Relaxed point defects in HfZr5N5 (C2/m)

Each is one defect in a periodic cell, named by the atoms that it adds and removes. Nearby atoms may have rearranged, and its site needn't be the most stable one. Unless it was free, the lattice is the bulk crystal's, which may come from another functional.

One N vacancy (Hf6N29Zr30), relaxed in r2SCANh:
65
Lattice="-3.0585 6.8972 -6.0906 -3.0585 -6.8972 -6.0906 -10.2251 0 -0.0046" pbc="T T T"
Zr -13.328 0.018 -11.209
N -8.137 -0.011 -11.191
Zr -10.119 0 -10.16
N -5.121 -0.016 -10.18
Zr -15.238 -2.301 -10.145
Zr -15.236 2.299 -10.118
Zr -7.139 0.029 -9.161
Zr -12.261 -2.328 -9.115
Zr -12.261 2.299 -9.144
N -9.152 -4.598 -8.079
N -14.28 -2.283 -8.096
Zr -9.282 -2.299 -8.117
N -9.154 -0.011 -8.077
Zr -4.162 0.002 -8.131
N -14.266 2.299 -8.07
Zr -9.265 2.299 -8.107
N -9.154 4.609 -8.077
Zr -11.183 -4.598 -7.109
N -6.188 -4.598 -7.082
N -11.263 -2.288 -7.085
Zr -6.073 -2.317 -7.067
Zr -11.211 -0.004 -7.087
N -6.163 -0.01 -7.077
N -11.278 2.299 -7.088
Zr -6.097 2.299 -7.07
Zr -11.211 4.602 -7.087
N -6.163 4.608 -7.077
Hf -8.171 -4.598 -6.093
N -8.171 -2.299 -6.093
Hf -3.059 -2.241 -6.091
Hf -8.171 -0.002 -6.093
N -3.059 0.004 -6.091
N -8.171 2.299 -6.093
Hf -3.059 2.299 -6.091
Hf -8.171 4.6 -6.093
N -3.059 4.594 -6.091
Hf -3.059 6.839 -6.091
N -10.154 -4.598 -5.104
Zr -5.159 -4.598 -5.077
Zr -10.269 -2.317 -5.118
N -5.079 -2.288 -5.1
N -10.18 -0.01 -5.109
Zr -5.131 -0.004 -5.098
Zr -10.245 2.299 -5.115
N -5.064 2.299 -5.098
N -10.18 4.608 -5.109
Zr -5.131 4.602 -5.098
N -7.19 -4.598 -4.107
Zr -7.061 -2.299 -4.069
N -2.062 -2.283 -4.089
Zr -12.18 0.002 -4.055
N -7.189 -0.011 -4.108
Zr -7.077 2.299 -4.079
N -2.076 2.299 -4.115
N -7.189 4.609 -4.108
Zr -4.081 -2.328 -3.071
Zr -9.203 0.029 -3.025
Zr -4.081 2.299 -3.042
Zr -1.106 2.299 -2.068
Zr -1.104 -2.301 -2.041
N -11.221 -0.016 -2.006
Zr -6.223 0 -2.026
N -8.205 -0.011 -0.995
Zr -3.014 0.018 -0.977
N -5.113 0 -0.002
